Relaxed structures from a DFT study of Cl at the Σ5 (310)[001] symmetric tilt grain boundary in fcc Rh

They can include metastable forms and reference structures, such as a clean host or a free molecule. Learned potentials proposed many of the starting structures, and made any amorphous part.

A periodic cell (ClRh151), relaxed in r2SCAN with the first 24 atoms held:
152
Lattice="7.6012 6.0093 0 -7.6012 6.0093 0 0 0 23.541" pbc="T T T"
Rh -1.9 2.79 0.584
Rh 1.9 2.79 0.584
Rh -1.9 8.799 0.584
Rh 1.9 8.799 0.584
Rh 0 0.885 0.99
Rh -3.801 6.894 0.99
Rh 0 6.894 0.99
Rh 3.801 6.894 0.99
Rh -5.701 5.105 1.767
Rh -1.9 5.105 1.767
Rh 1.9 5.105 1.767
Rh 5.701 5.105 1.767
Rh -1.9 2.1 21.774
Rh 1.9 2.1 21.774
Rh -1.9 8.109 21.774
Rh 1.9 8.109 21.774
Rh -3.8 3.89 22.551
Rh 0 3.889 22.551
Rh 3.8 3.89 22.551
Rh 0 9.899 22.551
Rh -5.701 5.795 22.957
Rh -1.9 5.795 22.957
Rh 1.9 5.794 22.957
Rh 5.701 5.795 22.957
Rh -3.8 3.293 2.278
Rh 0 3.299 2.262
Rh 3.8 3.299 2.263
Rh 0 9.308 2.261
Rh -1.9 1.503 2.849
Rh 1.901 1.503 2.849
Rh -1.899 7.513 2.849
Rh 1.904 7.512 2.849
Rh -3.803 5.696 3.476
Rh 0.002 5.699 3.475
Rh 3.8 5.693 3.482
Rh -0.004 11.709 3.475
Rh -1.892 3.897 4.111
Rh 1.899 3.89 4.105
Rh -1.902 9.899 4.106
Rh 1.89 9.906 4.11
Rh -0.005 2.095 4.68
Rh -3.801 8.103 4.678
Rh 0.004 8.104 4.68
Rh 3.801 8.108 4.675
Rh -5.706 6.313 5.253
Rh -1.897 6.313 5.251
Rh 1.903 6.312 5.262
Rh 5.695 6.311 5.262
Rh -3.803 4.512 5.883
Rh -0.002 4.503 5.876
Rh 3.799 4.507 5.89
Rh -0.002 10.512 5.874
Rh -1.912 2.688 6.493
Rh 1.896 2.689 6.495
Rh -1.902 8.698 6.494
Rh 1.906 8.698 6.493
Rh -0.01 0.908 7.067
Rh -3.804 6.895 7.069
Rh 0.002 6.918 7.068
Rh 3.796 6.898 7.101
Rh -5.713 5.114 7.647
Rh -1.897 5.114 7.647
Rh 1.904 5.111 7.653
Rh 5.691 5.112 7.652
Rh 3.797 3.266 8.237
Rh -3.805 3.293 8.28
Rh 0 3.316 8.273
Rh -0.009 9.327 8.272
Rh -5.71 7.494 8.902
Rh -1.902 7.495 8.902
Rh 1.911 7.516 8.89
Rh 5.68 7.515 8.891
Rh -3.804 5.691 9.493
Rh 0.01 5.733 9.467
Rh -0.016 11.742 9.466
Rh -1.886 3.913 9.991
Rh 1.892 3.878 9.981
Rh -1.901 9.889 9.982
Rh 1.879 9.922 9.991
Cl 3.798 5.283 10.427
Rh 0.011 2.127 10.756
Rh -3.803 8.058 10.773
Rh -0.014 8.137 10.752
Rh 3.796 8.322 10.804
Rh -5.72 6.213 11.18
Rh -1.887 6.213 11.18
Rh 1.847 6.312 11.192
Rh 5.749 6.311 11.192
Rh -1.873 3.219 12.358
Rh 1.892 3.203 12.363
Rh -1.899 9.212 12.363
Rh 1.867 9.23 12.358
Rh -3.807 5.122 12.757
Rh -0.003 5.124 12.773
Rh -0.007 11.134 12.774
Rh 3.795 5.132 12.851
Rh -5.706 6.907 13.541
Rh -1.905 6.905 13.541
Rh 1.879 6.926 13.576
Rh 5.713 6.926 13.575
Rh 3.797 8.721 14.026
Rh 0.001 2.712 14.062
Rh -3.804 8.695 14.053
Rh -0.008 8.721 14.061
Rh -1.905 4.504 14.629
Rh 1.897 4.502 14.641
Rh -1.905 10.511 14.641
Rh 1.896 10.513 14.63
Rh 0.004 0.307 15.268
Rh -3.803 6.311 15.256
Rh -0.009 6.316 15.268
Rh 3.797 6.325 15.269
Rh -1.905 2.118 15.895
Rh 1.901 2.111 15.892
Rh -1.903 8.12 15.891
Rh 1.903 8.128 15.895
Rh -3.802 3.911 16.462
Rh -0.002 3.911 16.468
Rh 3.799 3.908 16.467
Rh -0.002 9.92 16.468
Rh -5.702 5.698 17.042
Rh -1.905 5.699 17.041
Rh 1.898 5.703 17.043
Rh 5.697 5.703 17.042
Rh -0.002 1.502 17.664
Rh -3.803 7.508 17.663
Rh -0.002 7.511 17.663
Rh 3.798 7.515 17.675
Rh -1.903 3.311 18.288
Rh 1.899 3.311 18.285
Rh -1.902 9.32 18.284
Rh 1.901 9.319 18.288
Rh -3.803 5.101 18.862
Rh -0.003 5.101 18.861
Rh 3.798 5.101 18.861
Rh -0.001 11.111 18.861
Rh -5.705 6.897 19.435
Rh -1.903 6.897 19.435
Rh 1.897 6.895 19.436
Rh 5.698 6.895 19.436
Rh -0.002 2.693 20.063
Rh -3.802 8.701 20.062
Rh -0.001 8.703 20.064
Rh 3.799 8.705 20.068
Rh -5.702 4.51 20.694
Rh -1.9 4.509 20.694
Rh 1.9 4.507 20.691
Rh 5.701 4.507 20.691
Rh -0.001 0.295 21.278
Rh -3.801 6.304 21.276
Rh 0 6.305 21.278
Rh 3.8 6.303 21.277

A periodic cell (ClRh151), relaxed in r2SCAN with the first 24 atoms held:
152
Lattice="7.6012 6.0093 0 -7.6012 6.0093 0 0 0 23.541" pbc="T T T"
Rh -1.9 2.79 0.584
Rh 1.9 2.79 0.584
Rh -1.9 8.799 0.584
Rh 1.9 8.799 0.584
Rh 0 0.885 0.99
Rh -3.801 6.894 0.99
Rh 0 6.894 0.99
Rh 3.801 6.894 0.99
Rh -5.701 5.105 1.767
Rh -1.9 5.105 1.767
Rh 1.9 5.105 1.767
Rh 5.701 5.105 1.767
Rh -1.9 2.1 21.774
Rh 1.9 2.1 21.774
Rh -1.9 8.109 21.774
Rh 1.9 8.109 21.774
Rh -3.8 3.89 22.551
Rh 0 3.889 22.551
Rh 3.8 3.89 22.551
Rh 0 9.899 22.551
Rh -5.701 5.795 22.957
Rh -1.9 5.795 22.957
Rh 1.9 5.794 22.957
Rh 5.701 5.795 22.957
Rh -3.8 3.296 2.268
Rh -0.004 3.294 2.265
Rh 3.8 3.298 2.264
Rh 0.003 9.302 2.267
Rh -1.899 7.507 2.85
Rh 1.905 7.509 2.85
Rh -5.699 7.508 2.852
Rh 5.701 7.51 2.852
Rh -3.802 5.686 3.483
Rh 0 5.694 3.479
Rh 3.8 5.693 3.484
Rh -0.002 11.702 3.479
Rh -1.904 3.879 4.11
Rh 1.887 3.891 4.093
Rh -1.891 9.9 4.091
Rh 1.901 9.887 4.11
Rh 0.003 2.087 4.692
Rh -3.801 8.091 4.668
Rh -0.003 8.097 4.69
Rh 3.799 8.094 4.69
Rh -5.712 6.283 5.251
Rh -1.893 6.284 5.251
Rh 1.893 6.314 5.261
Rh 5.704 6.312 5.261
Rh 3.796 4.533 5.838
Rh -3.803 4.49 5.891
Rh -0.006 4.497 5.884
Rh 0.002 10.506 5.885
Rh -1.902 2.685 6.517
Rh 1.845 2.667 6.476
Rh -1.847 8.673 6.474
Rh 1.895 8.694 6.517
Rh -0.004 0.892 7.089
Rh -3.808 6.836 7.073
Rh -0.006 6.901 7.089
Rh 3.796 6.898 7.106
Rh -5.712 5.096 7.671
Rh -1.898 5.097 7.671
Rh 1.869 5.147 7.677
Rh 5.724 5.145 7.679
Cl 3.822 3.105 7.83
Rh -3.804 3.299 8.298
Rh 0.019 3.3 8.31
Rh -0.023 9.308 8.312
Rh 1.891 7.497 8.934
Rh 5.704 7.498 8.932
Rh -5.733 7.473 8.992
Rh -1.876 7.474 8.998
Rh -3.804 5.704 9.53
Rh 0.008 5.685 9.521
Rh 3.796 5.721 9.524
Rh -0.013 11.695 9.522
Rh -1.899 3.881 10.005
Rh 1.907 3.893 10.004
Rh -1.908 9.906 10.012
Rh 1.894 9.891 10.005
Rh -0.003 2.099 10.831
Rh 0.003 8.106 10.832
Rh 3.799 8.118 10.815
Rh -3.803 8.047 10.94
Rh -5.724 6.176 11.21
Rh -1.885 6.175 11.211
Rh 1.906 6.207 11.198
Rh 5.69 6.21 11.197
Rh -1.904 3.242 12.367
Rh 1.892 3.253 12.361
Rh -1.898 9.26 12.365
Rh 1.898 9.252 12.366
Rh -3.806 5.134 12.781
Rh 0.001 5.139 12.787
Rh 3.795 5.139 12.772
Rh -0.015 11.15 12.785
Rh -5.707 6.936 13.541
Rh -1.902 6.934 13.541
Rh 1.898 6.93 13.543
Rh 5.695 6.931 13.542
Rh -0.004 2.724 14.044
Rh -3.805 8.737 14.037
Rh -0.001 8.733 14.045
Rh 3.797 8.735 14.047
Rh -5.706 4.523 14.634
Rh -1.903 4.523 14.636
Rh 1.898 4.521 14.636
Rh 5.694 4.522 14.637
Rh -0.002 0.326 15.26
Rh -3.804 6.336 15.256
Rh -0.003 6.335 15.26
Rh 3.798 6.333 15.26
Rh -1.902 2.129 15.886
Rh 1.901 2.13 15.886
Rh -1.903 8.139 15.886
Rh 1.9 8.138 15.886
Rh -3.803 3.924 16.463
Rh -0.001 3.923 16.464
Rh 3.799 3.921 16.464
Rh -0.002 9.932 16.464
Rh -5.704 5.714 17.039
Rh -1.904 5.714 17.04
Rh 1.898 5.714 17.04
Rh 5.698 5.713 17.04
Rh -0.002 1.512 17.66
Rh -3.803 7.52 17.66
Rh -0.002 7.521 17.66
Rh 3.798 7.522 17.66
Rh -1.901 3.319 18.283
Rh 1.899 3.32 18.283
Rh -1.901 9.329 18.283
Rh 1.899 9.329 18.283
Rh -3.803 5.109 18.859
Rh -0.003 5.11 18.859
Rh 3.798 5.11 18.86
Rh -0.002 11.119 18.859
Rh -5.704 6.904 19.433
Rh -1.904 6.903 19.433
Rh 1.897 6.903 19.433
Rh 5.697 6.904 19.433
Rh -0.001 2.699 20.062
Rh -3.802 8.708 20.062
Rh -0.002 8.708 20.062
Rh 3.799 8.707 20.062
Rh -5.701 4.511 20.691
Rh -1.901 4.511 20.691
Rh 1.9 4.512 20.69
Rh 5.701 4.511 20.69
Rh -0.001 0.298 21.276
Rh -3.801 6.307 21.275
Rh -0.001 6.307 21.276
Rh 3.8 6.306 21.275

A slab (ClRh152), relaxed in r2SCAN with the first 24 atoms held:
153
Lattice="7.6012 6.0093 0 -7.6012 6.0093 0 0 0 35.29" pbc="T T F"
Rh -1.902 2.07 15.888
Rh 1.899 2.069 15.888
Rh -1.902 8.079 15.888
Rh 1.899 8.079 15.888
Rh -3.802 3.863 16.633
Rh -0.002 3.863 16.633
Rh 3.799 3.863 16.633
Rh -0.002 9.872 16.633
Rh -5.702 5.768 17.058
Rh -1.902 5.768 17.058
Rh 1.899 5.768 17.058
Rh 5.699 5.768 17.058
Rh -1.902 2.848 18.229
Rh 1.899 2.848 18.229
Rh -1.902 8.857 18.229
Rh 1.899 8.857 18.229
Rh -0.002 0.94 18.611
Rh -3.802 6.949 18.611
Rh -0.002 6.949 18.611
Rh 3.799 6.949 18.611
Rh -5.702 5.164 19.42
Rh -1.902 5.164 19.42
Rh 1.899 5.164 19.42
Rh 5.699 5.164 19.42
Cl -0.005 3.759 4.995
Rh -1.909 3.267 6.47
Rh 1.898 3.268 6.469
Rh -1.907 9.3 6.491
Rh 1.896 9.3 6.49
Rh -3.814 5.059 7.045
Rh -0.006 5.121 7.026
Rh 3.804 5.06 7.045
Rh -0.005 11.063 7.043
Rh -5.707 6.857 7.579
Rh -1.926 6.889 7.58
Rh 1.917 6.889 7.581
Rh 5.698 6.857 7.578
Rh -0.005 2.649 8.147
Rh -3.832 8.666 8.095
Rh -0.005 8.661 8.119
Rh 3.82 8.667 8.095
Rh -1.911 4.498 8.758
Rh 1.9 4.498 8.758
Rh -1.906 10.493 8.759
Rh 1.895 10.493 8.759
Rh -0.004 6.291 9.332
Rh -0.004 0.297 9.367
Rh -3.806 6.318 9.366
Rh 3.797 6.318 9.367
Rh -1.902 2.077 9.947
Rh 1.894 2.077 9.947
Rh -1.89 8.083 9.959
Rh 1.882 8.083 9.96
Rh -3.804 3.877 10.548
Rh 3.797 3.878 10.548
Rh -0.005 3.882 10.556
Rh -0.004 9.894 10.555
Rh -5.701 5.674 11.141
Rh -1.9 5.675 11.139
Rh 1.894 5.675 11.139
Rh 5.695 5.674 11.141
Rh -0.003 1.472 11.763
Rh -3.801 7.482 11.761
Rh -0.003 7.486 11.776
Rh 3.794 7.482 11.762
Rh -1.902 3.263 12.361
Rh 1.897 3.263 12.362
Rh -1.906 9.276 12.359
Rh 1.901 9.276 12.36
Rh -3.8 5.069 12.947
Rh 3.794 5.069 12.946
Rh -0.003 5.065 12.952
Rh -0.003 11.077 12.95
Rh -5.703 6.868 13.543
Rh -1.899 6.868 13.539
Rh 1.892 6.867 13.539
Rh 5.696 6.868 13.543
Rh -0.003 2.662 14.163
Rh -3.803 8.672 14.161
Rh -0.003 8.677 14.171
Rh 3.797 8.672 14.161
Rh -1.903 4.473 14.778
Rh 1.899 4.473 14.779
Rh -1.905 10.485 14.779
Rh 1.901 10.485 14.779
Rh -0.001 0.261 15.37
Rh -3.801 6.271 15.372
Rh -0.002 6.271 15.373
Rh 3.799 6.271 15.372
Rh -3.802 3.355 19.917
Rh -0.001 3.355 19.917
Rh 3.8 3.355 19.917
Rh -0.001 9.364 19.917
Rh -1.902 1.558 20.497
Rh 1.899 1.558 20.497
Rh -1.902 7.568 20.497
Rh 1.899 7.568 20.497
Rh -3.803 5.757 21.127
Rh -0.003 5.757 21.127
Rh 3.798 5.757 21.127
Rh -0.003 11.767 21.127
Rh -1.904 3.951 21.748
Rh 1.897 3.951 21.748
Rh -1.904 9.961 21.748
Rh 1.897 9.961 21.748
Rh -0.003 2.15 22.333
Rh -3.803 8.159 22.333
Rh -0.003 8.159 22.333
Rh 3.798 8.159 22.333
Rh -5.703 6.359 22.925
Rh -1.903 6.359 22.925
Rh 1.898 6.358 22.925
Rh 5.699 6.359 22.925
Rh -3.804 4.565 23.526
Rh -0.003 4.565 23.526
Rh 3.797 4.564 23.526
Rh -0.003 10.574 23.526
Rh -1.903 2.757 24.146
Rh 1.897 2.757 24.146
Rh -1.903 8.766 24.146
Rh 1.897 8.766 24.146
Rh -0.004 0.966 24.731
Rh -3.805 6.975 24.731
Rh -0.004 6.975 24.731
Rh 3.797 6.975 24.731
Rh -5.705 5.17 25.341
Rh -1.904 5.17 25.341
Rh 1.897 5.17 25.341
Rh 5.697 5.17 25.34
Rh -3.805 3.395 25.922
Rh -0.004 3.395 25.922
Rh 3.797 3.395 25.922
Rh -0.004 9.404 25.922
Rh -1.905 1.577 26.529
Rh 1.895 1.577 26.529
Rh -1.905 7.586 26.529
Rh 1.895 7.586 26.529
Rh -3.806 5.745 27.168
Rh -0.005 5.745 27.168
Rh 3.795 5.745 27.168
Rh -0.006 11.754 27.168
Rh -1.905 3.953 27.713
Rh 1.896 3.953 27.713
Rh -1.905 9.963 27.713
Rh 1.896 9.963 27.713
Rh -0.005 2.141 28.245
Rh -3.806 8.15 28.245
Rh -0.005 8.15 28.245
Rh 3.796 8.15 28.245
Rh -5.706 6.384 28.793
Rh -1.905 6.384 28.793
Rh 1.895 6.384 28.793
Rh 5.696 6.385 28.793

A slab (ClRh151), relaxed in r2SCAN with the first 24 atoms held:
152
Lattice="7.6012 6.0093 0 -7.6012 6.0093 0 0 0 35.29" pbc="T T F"
Rh -1.902 2.07 15.888
Rh 1.899 2.069 15.888
Rh -1.902 8.079 15.888
Rh 1.899 8.079 15.888
Rh -3.802 3.863 16.633
Rh -0.002 3.863 16.633
Rh 3.799 3.863 16.633
Rh -0.002 9.872 16.633
Rh -5.702 5.768 17.058
Rh -1.902 5.768 17.058
Rh 1.899 5.768 17.058
Rh 5.699 5.768 17.058
Rh -1.902 2.848 18.229
Rh 1.899 2.848 18.229
Rh -1.902 8.857 18.229
Rh 1.899 8.857 18.229
Rh -0.002 0.94 18.611
Rh -3.802 6.949 18.611
Rh -0.002 6.949 18.611
Rh 3.799 6.949 18.611
Rh -5.702 5.164 19.42
Rh -1.902 5.164 19.42
Rh 1.899 5.164 19.42
Rh 5.699 5.164 19.42
Rh -1.905 3.291 6.495
Rh 1.895 3.291 6.495
Rh -1.906 9.3 6.495
Rh 1.895 9.3 6.495
Rh -3.805 5.056 7.043
Rh -0.005 5.056 7.043
Rh 3.796 5.056 7.043
Rh -0.005 11.066 7.043
Rh -5.705 6.869 7.574
Rh -1.905 6.869 7.573
Rh 1.896 6.869 7.573
Rh 5.697 6.869 7.573
Rh -0.005 2.651 8.12
Rh -3.806 8.661 8.12
Rh -0.005 8.661 8.12
Rh 3.795 8.661 8.12
Rh -1.906 4.493 8.759
Rh 1.895 4.493 8.759
Rh -1.905 10.502 8.759
Rh 1.895 10.502 8.759
Rh -0.004 0.302 9.365
Rh -3.805 6.311 9.365
Rh -0.004 6.311 9.365
Rh 3.797 6.311 9.365
Rh -1.904 2.076 9.947
Rh 1.897 2.077 9.947
Rh -1.904 8.086 9.946
Rh 1.897 8.086 9.947
Rh -3.804 3.882 10.556
Rh -0.004 3.882 10.556
Rh 3.797 3.881 10.556
Rh -0.004 9.891 10.556
Rh -5.704 5.674 11.141
Rh -1.903 5.674 11.141
Rh 1.897 5.674 11.141
Rh 5.698 5.674 11.141
Rh -0.003 1.472 11.762
Rh -3.804 7.481 11.762
Rh -0.003 7.481 11.762
Rh 3.797 7.481 11.762
Rh -1.902 3.264 12.361
Rh 1.898 3.264 12.361
Rh -1.902 9.273 12.361
Rh 1.898 9.273 12.361
Rh -3.803 5.068 12.951
Rh -0.003 5.068 12.951
Rh 3.798 5.068 12.951
Rh -0.003 11.077 12.951
Rh -5.704 6.869 13.543
Rh -1.904 6.868 13.543
Rh 1.897 6.869 13.543
Rh 5.698 6.869 13.543
Rh -0.003 2.662 14.162
Rh -3.803 8.672 14.162
Rh -0.003 8.672 14.162
Rh 3.798 8.671 14.161
Rh -1.902 4.473 14.779
Rh 1.899 4.473 14.779
Rh -1.902 10.483 14.779
Rh 1.899 10.483 14.779
Rh -0.001 0.261 15.371
Rh -3.802 6.271 15.371
Rh -0.001 6.271 15.372
Rh 3.799 6.271 15.371
Rh -3.804 3.359 19.915
Rh 0.001 3.359 19.915
Rh 3.799 3.354 19.919
Rh 0 9.363 19.918
Rh -1.902 1.563 20.488
Rh 1.898 1.559 20.495
Rh -1.902 7.572 20.495
Rh 1.9 7.568 20.496
Rh -3.803 5.759 21.123
Rh -0.002 5.76 21.123
Rh 3.802 5.756 21.131
Rh -0.008 11.766 21.13
Rh -1.904 3.954 21.743
Rh 1.9 3.953 21.748
Rh 1.895 9.962 21.749
Rh -1.904 9.954 21.768
Rh 0.001 2.155 22.33
Rh -3.803 8.159 22.337
Rh -0.004 8.16 22.337
Rh 3.794 8.165 22.33
Rh -5.703 6.365 22.92
Rh -1.902 6.362 22.92
Rh 1.896 6.365 22.921
Rh 5.698 6.363 22.904
Rh -3.806 4.569 23.521
Rh -0.002 4.569 23.521
Rh 3.787 4.569 23.544
Rh 0.007 10.579 23.542
Rh -1.903 2.765 24.134
Rh -1.904 8.772 24.144
Rh 1.899 2.753 24.151
Rh 1.895 8.763 24.151
Rh -0.015 0.969 24.711
Rh -3.796 6.975 24.741
Rh -0.013 6.974 24.74
Rh 3.808 6.978 24.712
Rh -5.702 5.181 25.329
Rh -1.905 5.179 25.344
Rh 1.895 5.182 25.33
Rh 5.697 5.166 25.369
Rh -3.803 3.395 25.912
Rh -0.006 3.395 25.912
Rh 3.793 3.39 25.923
Rh -0.003 9.4 25.923
Rh -1.905 1.572 26.507
Rh 1.919 1.589 26.543
Rh -1.905 7.56 26.545
Rh 1.869 7.597 26.544
Rh 3.788 5.764 27.147
Rh 0.004 11.773 27.147
Rh -3.783 5.746 27.164
Rh -0.028 5.747 27.163
Rh -1.905 3.935 27.657
Rh 1.87 3.964 27.706
Rh -1.904 10.001 27.721
Rh 1.921 9.972 27.705
Rh -0.001 2.151 28.232
Rh 3.791 8.16 28.233
Rh -3.823 8.139 28.264
Rh 0.012 8.14 28.265
Rh -5.71 6.364 28.776
Rh 1.9 6.364 28.777
Rh 5.696 6.442 28.79
Cl -1.908 8.601 29.724

A slab (ClRh151), relaxed in r2SCAN with the first 24 atoms held:
152
Lattice="7.6012 6.0093 0 -7.6012 6.0093 0 0 0 35.29" pbc="T T F"
Rh -1.902 2.07 15.888
Rh 1.899 2.069 15.888
Rh -1.902 8.079 15.888
Rh 1.899 8.079 15.888
Rh -3.802 3.863 16.633
Rh -0.002 3.863 16.633
Rh 3.799 3.863 16.633
Rh -0.002 9.872 16.633
Rh -5.702 5.768 17.058
Rh -1.902 5.768 17.058
Rh 1.899 5.768 17.058
Rh 5.699 5.768 17.058
Rh -1.902 2.848 18.229
Rh 1.899 2.848 18.229
Rh -1.902 8.857 18.229
Rh 1.899 8.857 18.229
Rh -0.002 0.94 18.611
Rh -3.802 6.949 18.611
Rh -0.002 6.949 18.611
Rh 3.799 6.949 18.611
Rh -5.702 5.164 19.42
Rh -1.902 5.164 19.42
Rh 1.899 5.164 19.42
Rh 5.699 5.164 19.42
Rh -1.906 3.291 6.494
Rh 1.895 3.291 6.494
Rh -1.906 9.3 6.494
Rh 1.895 9.3 6.494
Rh -3.805 5.057 7.043
Rh -0.005 5.057 7.043
Rh 3.796 5.057 7.043
Rh -0.005 11.066 7.043
Rh -5.705 6.87 7.573
Rh -1.905 6.87 7.573
Rh 1.896 6.87 7.573
Rh 5.697 6.87 7.573
Rh -0.006 2.651 8.119
Rh -3.806 8.661 8.119
Rh -0.005 8.661 8.119
Rh 3.795 8.661 8.119
Rh -1.906 4.493 8.759
Rh 1.895 4.493 8.759
Rh -1.906 10.503 8.759
Rh 1.895 10.503 8.759
Rh -0.004 0.302 9.365
Rh -3.805 6.311 9.365
Rh -0.004 6.311 9.365
Rh 3.797 6.311 9.365
Rh -1.904 2.077 9.946
Rh 1.897 2.077 9.946
Rh -1.904 8.086 9.946
Rh 1.897 8.086 9.946
Rh -3.805 3.882 10.556
Rh -0.004 3.882 10.555
Rh 3.797 3.882 10.556
Rh -0.004 9.891 10.555
Rh -5.704 5.674 11.141
Rh -1.903 5.674 11.141
Rh 1.897 5.674 11.141
Rh 5.698 5.674 11.141
Rh -0.003 1.472 11.761
Rh -3.804 7.481 11.761
Rh -0.003 7.481 11.761
Rh 3.797 7.481 11.762
Rh -1.902 3.264 12.361
Rh 1.898 3.264 12.361
Rh -1.903 9.273 12.361
Rh 1.898 9.273 12.361
Rh -3.803 5.068 12.95
Rh -0.003 5.068 12.951
Rh 3.798 5.068 12.95
Rh -0.003 11.077 12.95
Rh -5.704 6.869 13.543
Rh -1.904 6.869 13.543
Rh 1.897 6.869 13.543
Rh 5.698 6.869 13.543
Rh -0.003 2.662 14.161
Rh -3.803 8.672 14.161
Rh -0.003 8.672 14.161
Rh 3.798 8.671 14.161
Rh -1.902 4.474 14.779
Rh 1.899 4.473 14.779
Rh -1.902 10.483 14.779
Rh 1.899 10.483 14.779
Rh -0.002 0.262 15.372
Rh -3.802 6.271 15.371
Rh -0.001 6.271 15.372
Rh 3.8 6.27 15.371
Rh -3.802 3.357 19.917
Rh -0.001 3.357 19.914
Rh 3.799 3.355 19.915
Rh -0.001 9.365 19.916
Rh -1.901 1.56 20.497
Rh 1.899 1.559 20.496
Rh -1.901 7.572 20.496
Rh 1.896 7.57 20.494
Rh -3.802 5.759 21.123
Rh -0.003 5.758 21.124
Rh 3.797 5.759 21.121
Rh -0.004 11.767 21.125
Rh 1.9 3.95 21.749
Rh -1.903 3.952 21.745
Rh 1.896 9.961 21.746
Rh -1.904 9.956 21.767
Rh 0.002 2.152 22.335
Rh -3.803 8.159 22.336
Rh -0.006 8.161 22.338
Rh 3.797 8.16 22.329
Rh -5.699 6.362 22.919
Rh -1.903 6.36 22.92
Rh 1.89 6.365 22.92
Rh 5.703 6.36 22.922
Rh -3.802 4.565 23.519
Rh -0.003 4.566 23.523
Rh 3.784 4.576 23.521
Rh 0.007 10.579 23.54
Rh -1.9 2.757 24.137
Rh -1.909 8.77 24.144
Rh 1.892 8.767 24.145
Rh 1.906 2.755 24.15
Rh 0.003 0.964 24.734
Rh -3.796 6.972 24.74
Rh -0.014 6.974 24.742
Rh 3.791 6.98 24.724
Rh -5.699 5.173 25.332
Rh -1.902 5.18 25.345
Rh 1.899 5.174 25.328
Rh 5.677 5.17 25.325
Rh -3.798 3.398 25.912
Rh -0.005 3.396 25.913
Rh -0.01 9.402 25.923
Rh 3.798 3.368 25.955
Rh -1.906 1.555 26.512
Rh 1.903 1.576 26.529
Rh 1.896 7.592 26.52
Rh -1.906 7.567 26.574
Rh -3.771 5.747 27.145
Rh 3.796 5.741 27.154
Rh -0.032 5.759 27.168
Rh 0.008 11.752 27.178
Rh -1.9 3.927 27.656
Rh 1.865 3.969 27.7
Rh -1.893 9.956 27.7
Rh 1.922 9.972 27.702
Rh -0.016 2.133 28.224
Rh 3.797 8.146 28.232
Rh 0.021 8.163 28.225
Rh -3.8 8.199 28.276
Rh -5.711 6.356 28.807
Rh 1.888 6.384 28.77
Rh 5.692 6.376 28.789
Cl -4.2 7.242 30.388
